Relaxed structures: P42/nmc HfO2(100) on P-31m CaSb2O6(10-12)

3 cells of HfO2(100) on 1 of CaSb2O6(10-12), with [001] along [1-210]; the film is strained by +1.9% and −3.0% in the plane and +1.5% along its normal. The learned potential PET-MAD placed the film on the substrate, for up to three pairs of terminations. DFT then relaxed up to 6 Å on each side of the interface, with the rest of the substrate held and the rest of the film rigid, and the same atoms of each slab alone.

The strained slab of P42/nmc HfO2(100) alone (33 Hf and 66 O atoms), relaxed in r2SCAN+rVV10:
99
Lattice="5.2529 0 0 0 10.3765 0 0 0 32" pbc="T T F"
O 4.676 2.769 6.784
O 4.676 6.228 6.784
O 4.675 9.687 6.784
O 2.196 2.769 6.862
O 2.195 6.228 6.862
O 2.196 9.687 6.862
Hf 3.507 1.04 7.161
Hf 3.507 4.498 7.161
Hf 3.507 7.957 7.161
Hf 0.819 2.769 8.396
Hf 0.819 6.228 8.396
Hf 0.819 9.687 8.396
O 2.217 1.039 8.728
O 4.893 1.039 8.653
O 2.217 4.498 8.728
O 4.893 4.498 8.653
O 2.217 7.957 8.728
O 4.893 7.957 8.653
O 1.261 2.769 10.512
O 1.261 6.228 10.512
O 1.261 9.687 10.512
Hf 2.872 1.039 10.698
O 3.888 2.768 10.654
Hf 2.872 4.498 10.698
O 3.887 6.227 10.655
Hf 2.872 7.957 10.698
O 3.888 9.686 10.654
O 1.788 1.04 12.38
O 4.394 1.039 12.382
Hf 0.201 2.768 12.38
O 1.788 4.499 12.38
O 4.394 4.498 12.382
Hf 0.201 6.227 12.38
O 1.788 7.958 12.38
O 4.394 7.957 12.382
Hf 0.201 9.686 12.38
Hf 2.789 1.035 14.19
O 1.203 2.76 14.19
O 3.849 2.763 14.19
Hf 2.789 4.494 14.19
O 1.203 6.219 14.19
O 3.849 6.222 14.19
Hf 2.789 7.952 14.19
O 1.203 9.678 14.19
O 3.849 9.681 14.19
O 1.788 1.04 15.998
O 4.394 1.039 16
Hf 0.201 2.768 15.998
O 1.788 4.499 15.998
O 4.394 4.498 16
Hf 0.201 6.227 15.998
O 1.788 7.958 15.998
O 4.394 7.957 16
Hf 0.201 9.686 15.998
Hf 2.789 1.035 17.807
O 1.203 2.76 17.807
O 3.849 2.763 17.808
Hf 2.789 4.494 17.807
O 1.203 6.219 17.807
O 3.849 6.222 17.808
Hf 2.789 7.952 17.807
O 1.203 9.678 17.807
O 3.849 9.681 17.808
O 1.788 1.04 19.616
O 4.394 1.039 19.618
Hf 0.201 2.768 19.616
O 1.788 4.499 19.616
O 4.394 4.498 19.618
Hf 0.201 6.227 19.616
O 1.788 7.958 19.616
O 4.394 7.957 19.618
Hf 0.201 9.686 19.616
Hf 2.868 1.041 21.296
O 3.882 2.77 21.342
Hf 2.868 4.5 21.296
O 3.882 6.229 21.342
Hf 2.868 7.959 21.296
O 3.882 9.688 21.342
O 1.254 2.769 21.485
O 1.254 6.228 21.485
O 1.254 9.687 21.485
O 2.224 1.039 23.266
O 2.224 4.498 23.266
O 2.224 7.957 23.266
O 4.9 1.039 23.359
O 4.9 4.498 23.359
O 4.9 7.957 23.359
Hf 0.82 2.768 23.608
Hf 0.82 6.227 23.608
Hf 0.82 9.686 23.608
Hf 3.502 1.04 24.847
Hf 3.502 4.498 24.847
Hf 3.502 7.957 24.847
O 2.19 2.769 25.143
O 2.19 6.228 25.143
O 2.19 9.687 25.143
O 4.666 2.768 25.23
O 4.666 6.227 25.23
O 4.666 9.686 25.23
